Relaxed point defects in Zr4CN3 (R-3m)

Each is one defect in a periodic cell, named by the atoms that it adds and removes. Nearby atoms may have rearranged, and its site needn't be the most stable one. Unless it was free, the lattice is the bulk crystal's, which may come from another functional.

Ba in place of one Zr atom (BaC9N27Zr35), relaxed in r2SCAN:
72
Lattice="9.8 0 0 -4.9 -8.4871 0 13.0667 7.5441 -10.6716" pbc="T T T"
C 8.167 -0.943 -10.665
C 17.968 4.716 -10.663
Zr 11.454 0.955 -9.382
Zr 14.681 0.953 -9.384
Zr 17.965 0.96 -9.363
Zr 13.066 3.75 -9.384
Zr 19.597 3.775 -9.352
Zr 14.714 6.591 -9.363
Zr 17.968 6.597 -9.352
Zr 21.217 6.592 -9.362
Zr 16.337 3.774 -9.339
N 9.983 0.106 -8.066
N 16.151 0.103 -8.067
N 13.065 5.449 -8.067
N 4.896 -2.831 -7.95
N 11.437 -2.829 -7.957
N 13.068 -0.003 -7.96
N 8.168 2.833 -7.957
N 11.432 2.831 -7.96
N 14.698 2.828 -7.966
Ba 8.167 -0.943 -6.671
Zr 11.453 -0.932 -6.65
Zr 14.679 -0.927 -6.653
Zr 9.82 1.898 -6.65
Zr 16.311 1.897 -6.651
Zr 11.437 4.689 -6.653
Zr 14.698 4.69 -6.651
Zr 3.266 -3.772 -6.639
Zr 13.069 1.888 -6.639
N 1.642 -4.71 -5.323
N 4.897 -4.714 -5.329
N 8.162 -4.714 -5.33
N 3.266 -1.889 -5.329
N 4.899 0.939 -5.33
N 11.436 0.944 -5.333
N 6.368 -1.981 -5.211
N 9.962 -1.978 -5.208
N 8.168 1.13 -5.208
Zr 3.268 -5.629 -3.977
Zr 1.659 -2.843 -3.977
Zr 4.873 -2.845 -3.977
Zr 8.171 -2.842 -4.007
Zr 6.525 0.01 -4.007
Zr 9.812 0.007 -4.008
Zr 13.065 0.005 -4.028
Zr 11.437 2.825 -4.028
Zr 14.694 2.826 -4.038
N 3.272 -3.769 -2.657
N 6.53 -3.776 -2.713
N 9.799 -3.776 -2.715
N 4.895 -0.944 -2.713
N 8.167 -0.943 -2.713
N 11.439 -0.939 -2.707
N 6.53 1.886 -2.715
N 9.806 1.889 -2.707
N 13.065 1.885 -2.72
Zr -3.269 -7.545 -1.327
Zr 1.637 -4.713 -1.332
Zr 4.902 -4.714 -1.308
Zr 8.16 -4.713 -1.35
Zr 3.269 -1.885 -1.308
Zr 6.536 -1.885 -1.327
Zr 9.795 -1.879 -1.328
Zr 4.899 0.936 -1.35
Zr 8.17 0.935 -1.328
C -0.005 -5.661 -0.057
C 3.269 -5.656 -0.005
C 6.535 -5.656 -0.01
C 1.637 -2.828 -0.005
C 8.161 -2.83 -0.014
C 3.269 0.001 -0.01
C 6.529 -0.004 -0.014
